Relaxed structures from a DFT study of Fe on Pt's site in free-standing monolayer 1T-PtSe2

They can include metastable forms and reference structures, such as a clean host or a free molecule. Learned potentials proposed many of the starting structures, and made any amorphous part.

A slab (FePt24Se50, charge -2, net moment 6 μB), relaxed in r2SCAN+rVV10:
75
Lattice="18.4222 0 0 -9.2111 15.9541 0 0 0 19" pbc="T T F"
Se 1.891 1.089 8.121
Se 16.53 1.092 8.12
Se 9.214 13.771 8.12
Se 5.521 1.067 8.175
Se 9.212 1.063 8.174
Se 12.903 1.067 8.178
Se -0.001 4.241 8.175
Se 3.685 4.244 8.172
Se 14.739 4.246 8.179
Se 7.37 4.254 8.192
Se 11.056 4.253 8.193
Se -1.831 7.444 8.158
Se 1.836 7.444 8.161
Se 5.526 7.445 8.163
Se 9.212 7.445 8.192
Se 12.896 7.444 8.176
Se -3.685 10.641 8.16
Se 0.003 10.635 8.164
Se 3.68 10.643 8.159
Se 7.378 10.641 8.17
Se 11.048 10.639 8.176
Se -5.537 13.832 8.175
Se -1.847 13.825 8.161
Se 1.848 13.815 8.157
Se 5.538 13.834 8.175
Pt 3.676 -0.001 9.498
Pt 14.747 -0.001 9.5
Fe 18.417 0.004 9.503
Pt -1.837 3.182 9.501
Pt 1.839 3.182 9.497
Pt 5.522 3.188 9.505
Pt 9.213 3.18 9.51
Pt 12.902 3.186 9.508
Pt -3.681 6.381 9.501
Pt -0.001 6.374 9.491
Pt 3.688 6.378 9.494
Pt 7.359 6.387 9.509
Pt 11.062 6.385 9.51
Pt -5.525 9.575 9.499
Pt -1.852 9.565 9.487
Pt 1.849 9.568 9.486
Pt 5.532 9.571 9.494
Pt 9.21 9.578 9.504
Pt -7.372 12.771 9.498
Pt -3.689 12.765 9.49
Pt 0.001 12.774 9.486
Pt 3.69 12.767 9.49
Pt 7.375 12.771 9.496
Pt -1.844 15.952 9.499
Pt 1.845 15.952 9.5
Se 3.675 2.121 10.821
Se 7.365 2.128 10.834
Se 11.058 2.139 10.84
Se 14.749 2.12 10.825
Se -1.834 5.313 10.824
Se 1.838 5.314 10.819
Se 5.528 5.311 10.835
Se 9.218 5.315 10.831
Se 12.889 5.308 10.839
Se -3.685 8.508 10.829
Se -0.001 8.507 10.803
Se 3.684 8.509 10.816
Se 7.378 8.51 10.836
Se 11.05 8.511 10.834
Se -5.525 11.708 10.822
Se -1.842 11.699 10.805
Se 1.843 11.701 10.803
Se 5.528 11.705 10.818
Se 9.212 11.711 10.82
Se -3.691 14.885 10.822
Se 0 14.89 10.827
Se 3.692 14.885 10.822
Se 0.003 2.184 10.88
Se -7.319 14.862 10.876
Se 7.32 14.86 10.88

A slab (FePt24Se50, charge -2, net moment 4 μB), relaxed in HSE06:
75
Lattice="18.4601 0 0 -9.23 15.9869 0 0 0 19" pbc="T T F"
Se 1.947 1.136 8.142
Se 16.518 1.118 8.129
Se 9.217 13.734 8.136
Se 5.546 1.076 8.196
Se 9.23 1.081 8.193
Se 12.913 1.074 8.19
Se 0.006 4.258 8.208
Se 3.715 4.274 8.19
Se 7.394 4.266 8.209
Se 11.074 4.266 8.21
Se 14.759 4.265 8.192
Se -1.852 7.456 8.191
Se 1.853 7.457 8.194
Se 5.554 7.451 8.19
Se 9.234 7.453 8.21
Se 12.91 7.454 8.194
Se 7.384 10.632 8.189
Se -3.703 10.658 8.192
Se -0.002 10.659 8.178
Se 3.697 10.652 8.192
Se 11.07 10.651 8.196
Se -5.549 13.864 8.212
Se -1.851 13.865 8.193
Se 1.845 13.863 8.19
Se 5.541 13.853 8.204
Pt 3.695 0.005 9.504
Pt 7.386 0.001 9.501
Pt 11.075 -0.001 9.498
Pt -1.842 3.196 9.495
Pt 1.856 3.211 9.501
Pt 5.539 3.199 9.505
Pt 9.233 3.197 9.513
Pt 12.929 3.193 9.503
Pt -3.691 6.395 9.499
Pt 0.001 6.393 9.495
Pt 3.696 6.401 9.5
Pt 7.387 6.394 9.512
Pt 11.078 6.394 9.514
Pt -5.539 9.593 9.5
Pt -1.848 9.593 9.486
Pt 1.843 9.593 9.488
Pt 5.534 9.585 9.5
Pt 9.229 9.594 9.505
Pt -3.698 12.793 9.496
Pt -0.003 12.79 9.487
Pt 3.691 12.788 9.494
Pt 7.375 12.776 9.497
Pt 11.071 12.791 9.503
Fe -9.227 15.984 9.5
Pt 5.536 15.982 9.494
Se 3.69 2.134 10.795
Se 7.386 2.124 10.809
Se 11.082 2.122 10.807
Se 14.781 2.122 10.787
Se -1.84 5.336 10.803
Se 5.533 5.334 10.807
Se 9.233 5.328 10.822
Se 12.934 5.329 10.808
Se 1.845 5.353 10.81
Se -3.681 8.533 10.805
Se -0.004 8.534 10.79
Se 3.676 8.536 10.81
Se 7.377 8.53 10.807
Se 11.083 8.532 10.809
Se -5.53 11.723 10.807
Se -1.844 11.721 10.79
Se 1.837 11.722 10.791
Se 5.517 11.713 10.808
Se 9.224 11.73 10.791
Se -3.683 14.914 10.809
Se 0.001 14.907 10.806
Se 3.685 14.911 10.803
Se 0.013 2.252 10.86
Se -7.286 14.869 10.871
Se 7.282 14.85 10.856

A slab (FePt24Se50, charge +1, net moment 1 μB), relaxed in HSE06:
75
Lattice="18.4601 0 0 -9.23 15.9869 0 0 0 19" pbc="T T F"
Se 12.939 1.049 8.18
Se 16.651 1.044 8.195
Se 1.835 1.099 8.24
Se 5.521 1.064 8.204
Se 9.228 1.051 8.196
Se 0.02 4.294 8.183
Se 3.706 4.285 8.185
Se 7.392 4.258 8.176
Se 11.09 4.255 8.178
Se 14.791 4.257 8.179
Se -1.839 7.473 8.204
Se 1.844 7.476 8.209
Se 5.538 7.461 8.188
Se 9.239 7.457 8.176
Se 12.934 7.47 8.195
Se 7.372 10.636 8.187
Se -3.698 10.672 8.215
Se -0.008 10.663 8.22
Se 3.678 10.653 8.21
Se 11.069 10.674 8.204
Se 1.839 13.844 8.205
Se 5.52 13.823 8.186
Se 9.195 13.849 8.241
Se -5.556 13.866 8.22
Se -1.861 13.853 8.216
Fe 0.001 0 9.499
Pt 3.681 0.02 9.522
Pt 7.376 0.003 9.508
Pt -1.823 3.197 9.476
Pt 1.87 3.239 9.498
Pt 5.549 3.208 9.489
Pt 9.239 3.193 9.482
Pt 12.936 3.189 9.475
Pt -3.685 6.389 9.491
Pt 0.004 6.409 9.509
Pt 3.699 6.407 9.5
Pt 7.392 6.39 9.479
Pt 11.084 6.389 9.482
Pt -1.854 9.598 9.516
Pt 1.838 9.597 9.521
Pt 5.531 9.58 9.501
Pt 9.227 9.578 9.489
Pt 12.915 9.598 9.507
Pt 7.36 12.748 9.5
Pt -3.706 12.798 9.524
Pt -0.009 12.794 9.517
Pt 3.681 12.779 9.511
Pt 11.053 12.79 9.522
Pt 1.854 15.984 9.492
Pt 5.549 15.967 9.477
Se 0.035 2.138 10.756
Se 7.391 2.143 10.795
Se 11.091 2.134 10.783
Se 14.786 2.122 10.778
Se 3.709 2.164 10.814
Se -1.839 5.313 10.793
Se 5.552 5.334 10.79
Se 9.239 5.324 10.78
Se 12.928 5.315 10.783
Se 1.857 5.351 10.812
Se -3.704 8.516 10.803
Se -0.009 8.53 10.823
Se 3.692 8.526 10.813
Se 7.387 8.511 10.791
Se 11.07 8.514 10.795
Se -5.561 11.73 10.818
Se -1.86 11.731 10.821
Se 1.838 11.729 10.824
Se 5.525 11.703 10.814
Se 9.211 11.693 10.815
Se -7.42 14.943 10.804
Se -3.709 14.938 10.819
Se 0.002 14.936 10.804
Se 3.709 14.924 10.795
Se 7.396 14.889 10.758

A slab (FePt24Se50, charge -1, net moment 3 μB), relaxed in HSE06:
75
Lattice="18.4601 0 0 -9.23 15.9869 0 0 0 19" pbc="T T F"
Se 16.506 1.128 8.078
Se 1.851 1.059 8.211
Se 5.531 1.07 8.201
Se 9.23 1.072 8.196
Se 12.918 1.065 8.188
Se 0.006 4.258 8.191
Se 3.7 4.262 8.199
Se 7.384 4.264 8.208
Se 11.071 4.266 8.2
Se 14.767 4.268 8.188
Se -1.85 7.458 8.191
Se 1.851 7.457 8.19
Se 5.544 7.457 8.199
Se 9.23 7.46 8.208
Se 12.916 7.458 8.196
Se -3.698 10.662 8.2
Se -0.001 10.658 8.186
Se 3.697 10.655 8.189
Se 7.389 10.651 8.198
Se 11.069 10.662 8.201
Se -5.548 13.861 8.224
Se -1.852 13.859 8.2
Se 1.846 13.86 8.191
Se 5.545 13.852 8.19
Se 9.238 13.853 8.209
Pt 7.381 0 9.502
Pt 11.079 0 9.496
Pt 14.778 0.003 9.475
Pt 1.844 3.194 9.499
Pt 5.535 3.196 9.509
Pt 9.23 3.197 9.507
Pt 12.926 3.195 9.49
Pt 16.616 3.188 9.475
Pt -3.691 6.392 9.497
Pt 0.001 6.391 9.489
Pt 3.691 6.393 9.499
Pt 7.384 6.395 9.509
Pt 11.077 6.395 9.507
Pt -5.539 9.595 9.502
Pt -1.846 9.592 9.492
Pt 1.846 9.592 9.489
Pt 5.539 9.593 9.499
Pt 9.229 9.596 9.509
Pt -7.386 12.799 9.523
Pt -3.695 12.792 9.508
Pt 0 12.79 9.492
Pt 3.695 12.791 9.489
Pt 7.386 12.792 9.498
Fe -9.227 15.985 9.501
Pt -5.547 15.984 9.524
Se -0.008 2.132 10.787
Se 3.685 2.134 10.808
Se 7.384 2.126 10.808
Se 11.083 2.128 10.799
Se 14.778 2.126 10.774
Se -1.838 5.326 10.797
Se 1.841 5.335 10.8
Se 5.533 5.331 10.809
Se 9.231 5.328 10.812
Se 12.929 5.325 10.799
Se -3.686 8.53 10.802
Se 0 8.527 10.79
Se 3.686 8.53 10.799
Se 7.38 8.53 10.809
Se 11.08 8.529 10.807
Se -5.537 11.72 10.811
Se -1.841 11.721 10.798
Se 1.846 11.723 10.79
Se 5.531 11.725 10.799
Se 9.224 11.729 10.807
Se -3.687 14.922 10.811
Se 0 14.914 10.802
Se 3.699 14.916 10.797
Se 7.38 14.927 10.787
Se -7.275 14.859 10.922

A slab (FePt24Se50, charge -1, net moment 3 μB), relaxed in HSE06:
75
Lattice="18.4601 0 0 -9.23 15.9869 0 0 0 19" pbc="T T F"
Se 16.505 1.129 8.075
Se 1.85 1.058 8.213
Se 5.53 1.07 8.203
Se 9.229 1.072 8.197
Se 12.918 1.065 8.186
Se 0.007 4.258 8.191
Se 3.7 4.262 8.199
Se 7.384 4.264 8.208
Se 11.071 4.266 8.2
Se 14.767 4.268 8.186
Se -1.85 7.458 8.191
Se 1.851 7.457 8.19
Se 5.544 7.457 8.2
Se 9.23 7.461 8.208
Se 12.916 7.458 8.196
Se -3.699 10.662 8.201
Se -0.001 10.659 8.187
Se 3.697 10.656 8.19
Se 7.389 10.652 8.199
Se 11.069 10.662 8.203
Se -5.548 13.861 8.227
Se -1.853 13.859 8.201
Se 1.846 13.86 8.191
Se 5.546 13.852 8.19
Se 9.239 13.854 8.212
Fe 0.001 0 9.5
Pt 7.381 0 9.503
Pt 11.079 0 9.496
Pt 14.777 0.003 9.473
Pt 1.844 3.194 9.5
Pt 5.534 3.196 9.51
Pt 9.23 3.197 9.507
Pt 12.925 3.195 9.489
Pt 16.616 3.188 9.473
Pt -3.691 6.392 9.496
Pt 0.001 6.391 9.489
Pt 3.691 6.393 9.5
Pt 7.384 6.395 9.51
Pt 11.076 6.395 9.507
Pt -5.539 9.595 9.503
Pt -1.846 9.592 9.493
Pt 1.846 9.592 9.489
Pt 5.539 9.594 9.499
Pt 9.229 9.596 9.51
Pt -7.386 12.799 9.526
Pt -3.695 12.791 9.511
Pt 0 12.79 9.492
Pt 3.696 12.791 9.489
Pt 7.386 12.793 9.499
Pt -5.547 15.984 9.526
Se -0.009 2.134 10.788
Se 3.684 2.135 10.809
Se 7.384 2.127 10.808
Se 11.083 2.128 10.798
Se 14.778 2.126 10.772
Se -1.838 5.325 10.797
Se 1.841 5.335 10.8
Se 5.533 5.331 10.809
Se 9.231 5.328 10.812
Se 12.929 5.325 10.798
Se -3.686 8.529 10.803
Se 0.001 8.527 10.791
Se 3.686 8.53 10.799
Se 7.379 8.53 10.809
Se 11.08 8.528 10.808
Se -5.536 11.719 10.813
Se -1.84 11.721 10.799
Se 1.846 11.723 10.79
Se 5.53 11.725 10.8
Se 9.223 11.729 10.809
Se -3.688 14.922 10.813
Se 0.001 14.915 10.803
Se 3.7 14.917 10.796
Se 7.38 14.929 10.786
Se -7.275 14.858 10.925

A slab (FePt24Se50, charge +1, net moment 3 μB), relaxed in rev-vdW-DF2:
75
Lattice="18.5935 0 0 -9.2967 16.1024 0 0 0 19" pbc="T T F"
Se 9.297 14 8.142
Se 1.783 1.017 8.227
Se 16.81 1.017 8.226
Se 5.552 1.069 8.202
Se 9.297 1.066 8.204
Se 13.042 1.069 8.202
Se 0 4.281 8.188
Se 3.705 4.283 8.196
Se 7.43 4.293 8.196
Se 11.163 4.293 8.196
Se 14.889 4.283 8.195
Se -1.856 7.514 8.196
Se 1.856 7.514 8.196
Se 5.57 7.526 8.203
Se 9.297 7.52 8.189
Se 13.023 7.525 8.203
Se -3.719 10.747 8.199
Se 0 10.737 8.202
Se 3.72 10.747 8.199
Se 7.441 10.759 8.184
Se 11.152 10.759 8.184
Se -5.583 13.965 8.191
Se -1.868 13.954 8.203
Se 1.868 13.954 8.203
Se 5.583 13.965 8.191
Pt 7.422 0.003 9.524
Pt 11.172 0.003 9.524
Pt 1.846 3.19 9.515
Pt 5.57 3.219 9.521
Pt 9.297 3.222 9.519
Pt 13.023 3.219 9.521
Pt 16.747 3.19 9.515
Pt -3.712 6.433 9.521
Pt 0 6.431 9.517
Pt 3.712 6.433 9.521
Pt 7.436 6.445 9.518
Pt 11.158 6.445 9.518
Pt -5.588 9.682 9.52
Pt -1.861 9.663 9.523
Pt 1.861 9.663 9.523
Pt 5.588 9.682 9.519
Pt 9.297 9.673 9.504
Pt -7.453 12.906 9.509
Pt -3.726 12.889 9.532
Pt 0 12.886 9.525
Pt 3.726 12.889 9.531
Pt 7.453 12.906 9.51
Fe 9.296 15.988 9.508
Pt -5.602 16.099 9.535
Pt 5.602 16.099 9.535
Se 0 2.034 10.792
Se 7.433 2.153 10.847
Se 11.161 2.153 10.847
Se -1.854 5.344 10.839
Se 1.854 5.344 10.839
Se 5.578 5.365 10.843
Se 9.297 5.37 10.839
Se 13.016 5.365 10.843
Se -3.729 8.589 10.839
Se 0 8.579 10.843
Se 3.729 8.589 10.839
Se 7.447 8.598 10.839
Se 11.146 8.598 10.839
Se -5.601 11.832 10.846
Se 1.864 11.813 10.85
Se 5.601 11.832 10.846
Se 9.297 11.82 10.842
Se 0 15.042 10.84
Se 3.71 2.145 10.855
Se 14.883 2.145 10.854
Se -1.864 11.813 10.85
Se -3.734 15.036 10.858
Se 3.734 15.036 10.858
Se -7.499 15.057 10.857
Se 7.499 15.058 10.858

A slab (FePt24Se50, charge -1, net moment 1 μB), relaxed in rev-vdW-DF2:
75
Lattice="18.5935 0 0 -9.2967 16.1024 0 0 0 19" pbc="T T F"
Se 1.792 1.035 8.215
Se 16.803 1.035 8.215
Se 5.573 1.078 8.179
Se 9.297 1.08 8.18
Se 13.021 1.078 8.179
Se 0 4.278 8.174
Se 3.72 4.287 8.179
Se 7.437 4.294 8.194
Se 11.157 4.294 8.194
Se 14.874 4.287 8.179
Se -1.864 7.506 8.164
Se 1.863 7.507 8.165
Se 5.584 7.511 8.181
Se 9.297 7.516 8.195
Se 13.01 7.511 8.181
Se -3.728 10.735 8.164
Se 0 10.735 8.157
Se 3.728 10.735 8.165
Se 7.444 10.736 8.179
Se 11.149 10.737 8.18
Se -5.592 13.964 8.174
Se -1.864 13.963 8.164
Se 1.864 13.963 8.164
Se 5.592 13.964 8.174
Se 9.297 14.035 8.216
Fe 0 0.001 9.5
Pt 3.691 0 9.5
Pt 7.432 0 9.499
Pt 11.162 0 9.5
Pt 14.903 0 9.5
Pt -1.845 3.196 9.501
Pt 1.845 3.196 9.501
Pt 5.571 3.216 9.512
Pt 9.297 3.219 9.516
Pt 13.023 3.216 9.512
Pt -3.716 6.436 9.5
Pt 0 6.433 9.488
Pt 3.716 6.436 9.5
Pt 7.436 6.442 9.517
Pt 11.157 6.442 9.517
Pt -5.581 9.666 9.5
Pt -1.861 9.661 9.483
Pt 1.86 9.661 9.484
Pt 5.581 9.666 9.5
Pt 9.297 9.67 9.513
Pt -7.452 12.907 9.501
Pt -3.726 12.886 9.488
Pt 0 12.883 9.483
Pt 3.726 12.886 9.488
Pt 7.452 12.907 9.5
Se 0 2.069 10.787
Se 3.705 2.138 10.827
Se 7.433 2.139 10.835
Se 11.161 2.139 10.835
Se 14.889 2.138 10.827
Se -1.853 5.365 10.822
Se 1.853 5.366 10.822
Se 5.569 5.367 10.835
Se 9.297 5.367 10.843
Se 13.025 5.367 10.836
Se -3.713 8.591 10.819
Se 0 8.587 10.806
Se 3.713 8.591 10.819
Se 7.433 8.596 10.836
Se 11.161 8.596 10.836
Se -5.576 11.815 10.821
Se -1.86 11.809 10.806
Se 1.86 11.809 10.806
Se 5.577 11.815 10.821
Se 9.296 11.826 10.827
Se -3.723 15.024 10.821
Se 0 15.022 10.818
Se 3.724 15.024 10.821
Se -7.506 15.07 10.785
Se 7.505 15.069 10.785

A slab (FePt24Se50, charge -2, net moment 4 μB), relaxed in rev-vdW-DF2:
75
Lattice="18.5935 0 0 -9.2967 16.1024 0 0 0 19" pbc="T T F"
Se 1.894 1.1 8.129
Se 16.701 1.099 8.132
Se 5.562 1.074 8.173
Se 9.296 1.081 8.166
Se 13.03 1.074 8.174
Se -0.001 4.294 8.162
Se 3.724 4.291 8.165
Se 7.435 4.291 8.174
Se 11.159 4.291 8.175
Se 14.87 4.29 8.167
Se -1.866 7.516 8.171
Se 1.866 7.516 8.171
Se 5.59 7.51 8.161
Se 9.297 7.518 8.177
Se 13.004 7.51 8.161
Se -3.726 10.734 8.177
Se 0 10.738 8.169
Se 3.726 10.734 8.177
Se 7.448 10.737 8.177
Se 11.146 10.737 8.177
Se 9.297 13.924 8.167
Se -5.591 13.958 8.185
Se -1.864 13.961 8.174
Se 1.864 13.961 8.174
Se 5.591 13.959 8.185
Fe 0.002 -0.001 9.503
Pt 3.694 0 9.5
Pt 7.434 0 9.499
Pt 11.159 0 9.499
Pt 14.899 0 9.5
Pt -1.85 3.211 9.489
Pt 1.85 3.212 9.488
Pt 5.572 3.218 9.498
Pt 9.297 3.217 9.501
Pt 13.022 3.218 9.499
Pt -3.72 6.445 9.496
Pt 0 6.438 9.489
Pt 3.72 6.445 9.495
Pt 7.437 6.44 9.5
Pt 11.157 6.44 9.501
Pt -5.577 9.657 9.502
Pt -1.86 9.663 9.497
Pt 1.86 9.663 9.497
Pt 5.577 9.657 9.501
Pt 9.297 9.665 9.509
Pt -3.725 12.884 9.5
Pt 0 12.885 9.497
Pt 3.725 12.885 9.5
Pt 7.447 12.891 9.511
Pt 11.147 12.89 9.511
Se 3.706 2.145 10.814
Se 7.433 2.142 10.824
Se 11.16 2.141 10.824
Se 14.888 2.144 10.815
Se 0.001 2.178 10.832
Se -1.849 5.366 10.821
Se 1.85 5.366 10.821
Se 5.571 5.369 10.82
Se 9.297 5.365 10.828
Se 13.022 5.369 10.821
Se -3.707 8.593 10.837
Se 0 8.584 10.82
Se 3.707 8.593 10.836
Se 7.431 8.586 10.826
Se 11.163 8.586 10.827
Se -5.572 11.811 10.833
Se -1.861 11.811 10.823
Se 1.862 11.811 10.823
Se 5.573 11.811 10.832
Se 9.297 11.808 10.837
Se -3.734 15.028 10.826
Se -0.001 15.021 10.832
Se 3.733 15.028 10.826
Se -7.402 15.001 10.871
Se 7.404 15.003 10.869
